Relaxed structures: F-43m CdTe(110) on Pnma BaCu2Se2(100)

3 cells of CdTe(110) on 2 of BaCu2Se2(100), with [1-1-2] along [010]; the film is strained by +4.5% and −4.9% in the plane and +0.0% along its normal. The learned potential PET-MAD placed the film on the substrate, for up to three pairs of terminations. DFT then relaxed up to 6 Å on each side of the interface, with the rest of the substrate held and the rest of the film rigid, and the same atoms of each slab alone.

The interface (20 Ba, 30 Cd, 40 Cu, 40 Se and 30 Te atoms), relaxed in r2SCAN+rVV10:
160
Lattice="8.3507 0 0 0 10.7516 0 0 0 60.48" pbc="T T F"
Se 3.13 4.969 7.401
Se 7.306 4.969 7.401
Ba 1.041 7.089 8.234
Ba 5.216 7.089 8.234
Ba 3.131 2.05 8.512
Ba 7.306 2.05 8.512
Se 1.044 10.358 8.966
Se 5.219 10.358 8.966
Cu 3.12 4.954 9.83
Cu 7.295 4.954 9.83
Cu 3.131 9.573 10.031
Cu 7.306 9.573 10.031
Se 1.044 3.571 10.533
Se 5.219 3.571 10.533
Se 3.131 7.217 10.854
Se 7.307 7.217 10.854
Cu 1.043 1.117 11.118
Cu 5.219 1.117 11.118
Cu 1.039 5.888 11.427
Cu 5.214 5.888 11.427
Se 3.13 0.394 12.132
Se 7.306 0.394 12.132
Ba 1.044 8.845 12.943
Ba 5.219 8.845 12.943
Ba 3.131 3.469 13.106
Ba 7.307 3.469 13.106
Se 1.044 5.796 13.888
Se 5.219 5.796 13.888
Cu 3.131 0.466 14.663
Cu 7.307 0.466 14.663
Cu 3.131 6.573 14.878
Cu 7.307 6.573 14.878
Se 1.044 1.822 15.196
Se 5.219 1.822 15.196
Se 3.131 8.93 15.608
Se 7.307 8.93 15.608
Cu 1.044 4.179 15.925
Cu 5.219 4.179 15.925
Cu 1.044 10.286 16.141
Cu 5.219 10.286 16.141
Se 3.131 4.955 16.916
Se 7.307 4.955 16.916
Ba 1.044 7.282 17.698
Ba 5.219 7.282 17.698
Ba 3.131 1.906 17.861
Ba 7.307 1.906 17.861
Se 1.044 10.331 18.643
Se 5.219 10.331 18.643
Cu 3.131 4.91 19.418
Cu 7.307 4.91 19.418
Cu 3.131 9.554 19.634
Cu 7.307 9.554 19.634
Se 1.044 3.554 19.951
Se 5.219 3.554 19.951
Se 3.131 7.198 20.363
Se 7.307 7.198 20.363
Cu 1.044 1.197 20.681
Cu 5.219 1.197 20.681
Cu 1.044 5.842 20.896
Cu 5.219 5.842 20.896
Se 3.131 0.42 21.671
Se 7.307 0.42 21.671
Ba 1.044 8.845 22.453
Ba 5.219 8.845 22.453
Ba 3.131 3.469 22.616
Ba 7.307 3.469 22.616
Se 1.044 5.796 23.399
Se 5.219 5.796 23.399
Cu 3.131 0.466 24.173
Cu 7.307 0.466 24.173
Cu 3.131 6.573 24.389
Cu 7.307 6.573 24.389
Se 1.044 1.822 24.706
Se 5.219 1.822 24.706
Se 3.131 8.93 25.119
Se 7.307 8.93 25.119
Cu 1.083 4.162 25.417
Cu 5.196 4.162 25.422
Cu 1.033 10.259 25.648
Cu 5.222 10.28 25.68
Se 7.319 4.899 26.305
Se 3.135 4.948 26.43
Ba 3.135 1.866 27.213
Ba 1.052 7.245 27.219
Ba 5.237 7.253 27.158
Ba 7.291 1.862 27.4
Se 5.257 10.306 28.286
Se 0.951 10.272 28.421
Cu 7.322 4.715 28.772
Cu 3.153 4.639 28.957
Cu 3.136 9.653 29.22
Se 1.058 3.4 29.326
Se 5.259 3.441 29.467
Cu 7.24 9.414 29.493
Se 7.323 6.925 29.658
Se 3.213 7.244 29.911
Cu 4.517 1.095 30.024
Cu 5.16 5.774 29.999
Cu 1.825 1.073 30.052
Cu 1.235 5.856 30.158
Cd 3.604 9.046 32.023
Te 6.421 9.437 32.033
Cd 0.757 2.673 32.087
Te 3.248 1.215 32.206
Cd 6.617 6.66 32.391
Te 0.735 5.369 32.599
Te 5.032 5.258 34.307
Te 7.685 1.734 34.396
Cd 4.936 2.422 34.355
Te 2.148 8.818 34.448
Cd 7.79 9.69 34.48
Cd 2.413 6.064 34.669
Te 3.511 1.7 36.726
Cd 0.773 2.487 36.727
Te 0.727 5.284 36.726
Cd 6.34 6.071 36.727
Te 6.295 8.867 36.726
Cd 3.557 9.655 36.727
Te 7.686 1.7 39.034
Cd 4.948 2.487 39.035
Te 4.903 5.284 39.034
Cd 2.165 6.071 39.035
Te 2.119 8.867 39.034
Cd 7.732 9.655 39.035
Te 3.511 1.7 41.342
Cd 0.773 2.487 41.343
Te 0.727 5.284 41.342
Cd 6.34 6.071 41.343
Te 6.295 8.867 41.342
Cd 3.557 9.655 41.343
Te 7.686 1.7 43.65
Cd 4.948 2.487 43.652
Te 4.903 5.284 43.65
Cd 2.165 6.071 43.652
Te 2.119 8.867 43.65
Cd 7.732 9.655 43.652
Te 3.511 1.7 45.959
Cd 0.773 2.487 45.96
Te 0.727 5.284 45.959
Cd 6.34 6.071 45.96
Te 6.295 8.867 45.959
Cd 3.557 9.655 45.96
Te 7.686 1.7 48.267
Cd 4.948 2.487 48.268
Te 4.903 5.284 48.267
Cd 2.165 6.071 48.268
Te 2.119 8.867 48.267
Cd 7.732 9.655 48.268
Te 3.449 1.695 50.526
Te 0.665 5.279 50.526
Te 6.232 8.863 50.526
Cd 0.687 2.476 50.665
Cd 6.254 6.06 50.665
Cd 3.471 9.644 50.665
Cd 5.368 2.699 52.256
Cd 2.585 6.283 52.256
Cd 8.152 9.867 52.256
Te 7.82 1.745 53.082
Te 5.036 5.329 53.082
Te 2.253 8.913 53.082

The strained slab of F-43m CdTe(110) alone (30 Cd and 30 Te atoms), relaxed in r2SCAN+rVV10:
60
Lattice="8.3507 0 0 0 10.7516 0 0 0 34.56" pbc="T T F"
Te 3.64 1.733 6.696
Te 0.856 5.316 6.697
Te 6.423 8.9 6.696
Cd 1.188 2.686 7.518
Cd 6.755 6.27 7.519
Cd 3.97 9.854 7.519
Cd 4.853 2.476 9.111
Cd 2.07 6.06 9.112
Cd 7.637 9.643 9.111
Te 7.617 1.693 9.252
Te 4.834 5.276 9.252
Te 2.051 8.861 9.252
Te 3.502 1.696 11.508
Cd 0.764 2.484 11.509
Te 0.718 5.28 11.508
Cd 6.331 6.068 11.509
Te 6.285 8.864 11.508
Cd 3.547 9.651 11.509
Te 7.677 1.696 13.816
Cd 4.939 2.484 13.817
Te 4.894 5.28 13.816
Cd 2.156 6.068 13.817
Te 2.11 8.864 13.816
Cd 7.723 9.651 13.817
Te 3.502 1.696 16.124
Cd 0.764 2.484 16.125
Te 0.718 5.28 16.124
Cd 6.331 6.068 16.125
Te 6.285 8.864 16.124
Cd 3.547 9.651 16.125
Te 7.677 1.696 18.432
Cd 4.939 2.484 18.434
Te 4.894 5.28 18.432
Cd 2.156 6.068 18.434
Te 2.11 8.864 18.432
Cd 7.723 9.651 18.434
Te 3.502 1.696 20.741
Cd 0.764 2.484 20.742
Te 0.718 5.28 20.741
Cd 6.331 6.068 20.742
Te 6.285 8.864 20.741
Cd 3.547 9.651 20.742
Te 7.677 1.696 23.049
Te 4.894 5.28 23.049
Te 2.11 8.864 23.049
Cd 4.939 2.484 23.05
Cd 2.156 6.068 23.05
Cd 7.723 9.651 23.05
Te 3.44 1.691 25.308
Te 0.656 5.275 25.308
Te 6.223 8.859 25.308
Cd 0.678 2.473 25.447
Cd 6.245 6.056 25.447
Cd 3.462 9.64 25.447
Cd 5.359 2.696 27.038
Cd 2.576 6.279 27.038
Cd 8.143 9.863 27.038
Te 7.811 1.741 27.864
Te 5.027 5.325 27.864
Te 2.244 8.909 27.864

The interface (20 Ba, 30 Cd, 40 Cu, 40 Se and 30 Te atoms), relaxed in r2SCAN+rVV10:
160
Lattice="8.3507 0 0 0 10.7516 0 0 0 60.48" pbc="T T F"
Ba 3.128 3.75 7.126
Ba 7.303 3.75 7.126
Se 1.042 5.989 7.421
Se 5.217 5.989 7.421
Cu 3.128 7.029 7.916
Cu 7.303 7.029 7.916
Cu 3.134 0.568 8.617
Cu 7.31 0.568 8.617
Se 1.043 1.842 8.671
Se 5.219 1.842 8.671
Se 3.13 9.015 9.176
Se 7.306 9.015 9.176
Cu 1.041 4.359 9.457
Cu 5.216 4.359 9.457
Cu 1.045 10.213 9.741
Cu 5.22 10.213 9.741
Se 3.13 4.92 10.528
Se 7.305 4.92 10.528
Ba 1.041 7.297 11.197
Ba 5.217 7.297 11.197
Ba 3.131 1.909 11.566
Ba 7.306 1.909 11.566
Se 1.044 10.331 12.23
Se 5.219 10.331 12.23
Cu 3.131 4.91 13.005
Cu 7.307 4.91 13.005
Cu 3.131 9.554 13.221
Cu 7.307 9.554 13.221
Se 1.044 3.554 13.538
Se 5.219 3.554 13.538
Se 3.131 7.198 13.95
Se 7.307 7.198 13.95
Cu 1.044 1.197 14.268
Cu 5.219 1.197 14.268
Cu 1.044 5.842 14.484
Cu 5.219 5.842 14.484
Se 3.131 0.42 15.258
Se 7.307 0.42 15.258
Ba 1.044 8.845 16.04
Ba 5.219 8.845 16.04
Ba 3.131 3.469 16.204
Ba 7.307 3.469 16.204
Se 1.044 5.796 16.986
Se 5.219 5.796 16.986
Cu 3.131 0.466 17.76
Cu 7.307 0.466 17.76
Cu 3.131 6.573 17.976
Cu 7.307 6.573 17.976
Se 1.044 1.822 18.294
Se 5.219 1.822 18.294
Se 3.131 8.93 18.706
Se 7.307 8.93 18.706
Cu 1.044 4.179 19.023
Cu 5.219 4.179 19.023
Cu 1.044 10.286 19.239
Cu 5.219 10.286 19.239
Se 3.131 4.955 20.014
Se 7.307 4.955 20.014
Ba 1.044 7.282 20.796
Ba 5.219 7.282 20.796
Ba 3.131 1.906 20.959
Ba 7.307 1.906 20.959
Se 1.044 10.331 21.741
Se 5.219 10.331 21.741
Cu 3.131 4.91 22.516
Cu 7.307 4.91 22.516
Cu 3.131 9.554 22.732
Cu 7.307 9.554 22.732
Se 1.044 3.554 23.049
Se 5.219 3.554 23.049
Se 3.131 7.198 23.461
Se 7.307 7.198 23.461
Cu 1.044 1.197 23.778
Cu 5.219 1.197 23.778
Cu 1.044 5.842 23.994
Cu 5.219 5.842 23.994
Se 7.307 0.408 24.74
Se 3.13 0.432 24.764
Ba 1.064 8.87 25.421
Ba 5.197 8.867 25.426
Ba 7.31 3.401 25.835
Ba 3.135 3.421 25.906
Se 1.02 5.816 26.465
Se 5.254 5.807 26.467
Cu 7.301 6.75 27.063
Cu 7.307 0.419 27.262
Cu 3.136 0.452 27.306
Cu 3.153 6.475 27.412
Se 5.25 1.639 27.844
Se 1.022 1.613 27.883
Se 7.279 8.823 28.252
Se 3.144 8.811 28.388
Cu 1.048 10.061 28.373
Cu 5.203 10.092 28.375
Se 3.146 4.469 29.137
Cu 1.008 3.439 29.405
Cu 5.186 3.259 29.626
Ba 0.998 6.787 29.704
Ba 5.222 6.695 29.866
Se 7.294 4.288 30.228
Te 4.734 1.692 31.94
Te 7.426 8.487 32.286
Te 2.085 5.313 32.61
Cd 7.62 5.525 32.617
Cd 2.212 2.55 32.72
Cd 5.064 9.853 32.818
Cd 5.898 2.221 34.503
Te 0.395 1.541 34.626
Cd 0.383 9.466 34.599
Te 3.212 8.859 34.67
Te 5.993 5.021 34.803
Cd 3.393 6.083 34.896
Te 4.626 1.538 37.001
Cd 1.888 2.326 37.002
Te 1.842 5.122 37.001
Cd 7.455 5.909 37.002
Te 7.41 8.706 37.001
Cd 4.672 9.493 37.002
Te 0.451 1.538 39.309
Cd 6.063 2.326 39.31
Te 6.018 5.122 39.309
Cd 3.28 5.909 39.31
Te 3.234 8.706 39.309
Cd 0.496 9.493 39.31
Te 4.626 1.538 41.618
Cd 1.888 2.326 41.619
Te 1.842 5.122 41.618
Cd 7.455 5.909 41.619
Te 7.41 8.706 41.618
Cd 4.672 9.493 41.619
Te 0.451 1.538 43.926
Cd 6.063 2.326 43.927
Te 6.018 5.122 43.926
Cd 3.28 5.909 43.927
Te 3.234 8.706 43.926
Cd 0.496 9.493 43.927
Te 4.626 1.538 46.234
Cd 1.888 2.326 46.235
Te 1.842 5.122 46.234
Cd 7.455 5.909 46.235
Te 7.41 8.706 46.234
Cd 4.672 9.493 46.235
Te 0.451 1.538 48.542
Cd 6.063 2.326 48.544
Te 6.018 5.122 48.542
Cd 3.28 5.909 48.544
Te 3.234 8.706 48.542
Cd 0.496 9.493 48.544
Te 4.564 1.533 50.801
Te 1.78 5.117 50.801
Te 7.347 8.701 50.801
Cd 1.802 2.314 50.94
Cd 7.369 5.898 50.94
Cd 4.586 9.482 50.94
Cd 6.483 2.537 52.531
Cd 3.7 6.121 52.531
Cd 0.916 9.705 52.531
Te 0.584 1.583 53.358
Te 6.151 5.167 53.358
Te 3.368 8.751 53.358

The interface (20 Ba, 30 Cd, 40 Cu, 40 Se and 30 Te atoms), relaxed in r2SCAN+rVV10:
160
Lattice="8.3507 0 0 0 10.7516 0 0 0 60.48" pbc="T T F"
Cu 3.131 0.571 7.363
Cu 7.306 0.571 7.363
Se 1.043 1.733 7.457
Se 5.218 1.733 7.457
Cu 3.126 6.702 7.743
Cu 7.302 6.702 7.743
Se 3.131 8.948 7.925
Se 7.306 8.948 7.925
Cu 1.043 3.889 8.425
Cu 5.219 3.889 8.425
Cu 1.043 10.225 8.514
Cu 5.218 10.225 8.514
Se 3.131 4.876 9.095
Se 7.307 4.876 9.095
Ba 1.04 7.314 10.127
Ba 5.216 7.314 10.127
Ba 3.131 1.835 10.255
Ba 7.306 1.835 10.255
Se 1.044 10.33 11.035
Se 5.219 10.33 11.035
Cu 3.128 4.884 11.774
Cu 7.304 4.884 11.774
Cu 3.131 9.554 11.979
Cu 7.307 9.554 11.979
Se 1.044 3.554 12.296
Se 5.219 3.554 12.296
Se 3.131 7.198 12.708
Se 7.307 7.198 12.708
Cu 1.044 1.197 13.026
Cu 5.219 1.197 13.026
Cu 1.044 5.842 13.242
Cu 5.219 5.842 13.242
Se 3.131 0.42 14.016
Se 7.307 0.42 14.016
Ba 1.044 8.845 14.798
Ba 5.219 8.845 14.798
Ba 3.131 3.469 14.962
Ba 7.307 3.469 14.962
Se 1.044 5.796 15.744
Se 5.219 5.796 15.744
Cu 3.131 0.466 16.518
Cu 7.307 0.466 16.518
Cu 3.131 6.573 16.734
Cu 7.307 6.573 16.734
Se 1.044 1.822 17.052
Se 5.219 1.822 17.052
Se 3.131 8.93 17.464
Se 7.307 8.93 17.464
Cu 1.044 4.179 17.781
Cu 5.219 4.179 17.781
Cu 1.044 10.286 17.997
Cu 5.219 10.286 17.997
Se 3.131 4.955 18.772
Se 7.307 4.955 18.772
Ba 1.044 7.282 19.554
Ba 5.219 7.282 19.554
Ba 3.131 1.906 19.717
Ba 7.307 1.906 19.717
Se 1.044 10.331 20.499
Se 5.219 10.331 20.499
Cu 3.131 4.91 21.274
Cu 7.307 4.91 21.274
Cu 3.131 9.554 21.49
Cu 7.307 9.554 21.49
Se 1.044 3.554 21.807
Se 5.219 3.554 21.807
Se 3.131 7.198 22.219
Se 7.307 7.198 22.219
Cu 1.044 1.197 22.536
Cu 5.219 1.197 22.536
Cu 1.044 5.842 22.752
Cu 5.219 5.842 22.752
Se 3.131 0.42 23.527
Se 7.307 0.42 23.527
Ba 1.044 8.845 24.309
Ba 5.219 8.845 24.309
Ba 3.133 3.485 24.472
Ba 7.309 3.482 24.462
Se 1.046 5.784 25.232
Se 5.229 5.821 25.27
Cu 3.098 0.462 26.011
Cu 7.303 0.471 26.033
Cu 3.099 6.51 26.313
Cu 7.353 6.478 26.336
Se 5.227 1.871 26.524
Se 1.022 1.863 26.591
Se 3.055 8.919 26.951
Se 7.382 8.919 26.954
Cu 5.237 4.238 27.334
Cu 5.181 10.292 27.321
Cu 1.044 4.254 27.362
Cu 1.048 10.354 27.61
Se 3.133 5.044 28.357
Se 7.323 4.983 28.413
Ba 5.26 7.344 28.888
Ba 3.172 1.932 29.119
Ba 7.233 1.862 29.249
Ba 1.014 7.379 29.282
Se 5.184 10.301 29.706
Se 1.064 10.56 30.166
Te 1.241 4.361 31.888
Te 7.012 8.027 32.058
Cd 1.442 1.438 32.308
Cd 4.541 9.554 32.25
Te 4.244 1.562 32.466
Cd 7.193 5.377 32.775
Cd 2.523 5.315 34.259
Te 2.863 8.164 34.257
Cd 0.071 8.758 34.422
Te 8.31 0.836 34.569
Cd 5.752 1.909 34.744
Te 5.347 4.654 34.657
Te 4.156 0.956 36.787
Cd 1.418 1.744 36.788
Te 1.373 4.54 36.787
Cd 6.985 5.328 36.788
Te 6.94 8.124 36.787
Cd 4.202 8.912 36.788
Te 8.331 0.956 39.095
Cd 5.593 1.744 39.096
Te 5.548 4.54 39.095
Cd 2.81 5.328 39.096
Te 2.764 8.124 39.095
Cd 0.026 8.912 39.096
Te 4.156 0.956 41.403
Cd 1.418 1.744 41.404
Te 1.373 4.54 41.403
Cd 6.985 5.328 41.404
Te 6.94 8.124 41.403
Cd 4.202 8.912 41.404
Te 8.331 0.956 43.712
Cd 5.593 1.744 43.713
Te 5.548 4.54 43.712
Cd 2.81 5.328 43.713
Te 2.764 8.124 43.712
Cd 0.026 8.912 43.713
Te 4.156 0.956 46.02
Cd 1.418 1.744 46.021
Te 1.373 4.54 46.02
Cd 6.985 5.328 46.021
Te 6.94 8.124 46.02
Cd 4.202 8.912 46.021
Te 8.331 0.956 48.328
Cd 5.593 1.744 48.329
Te 5.548 4.54 48.328
Cd 2.81 5.328 48.329
Te 2.764 8.124 48.328
Cd 0.026 8.912 48.329
Te 4.094 0.951 50.587
Te 1.31 4.535 50.587
Te 6.877 8.119 50.587
Cd 1.332 1.733 50.726
Cd 6.899 5.317 50.726
Cd 4.116 8.901 50.726
Cd 6.013 1.956 52.317
Cd 3.23 5.54 52.317
Cd 0.446 9.124 52.317
Te 0.114 1.002 53.144
Te 5.681 4.585 53.144
Te 2.898 8.169 53.144
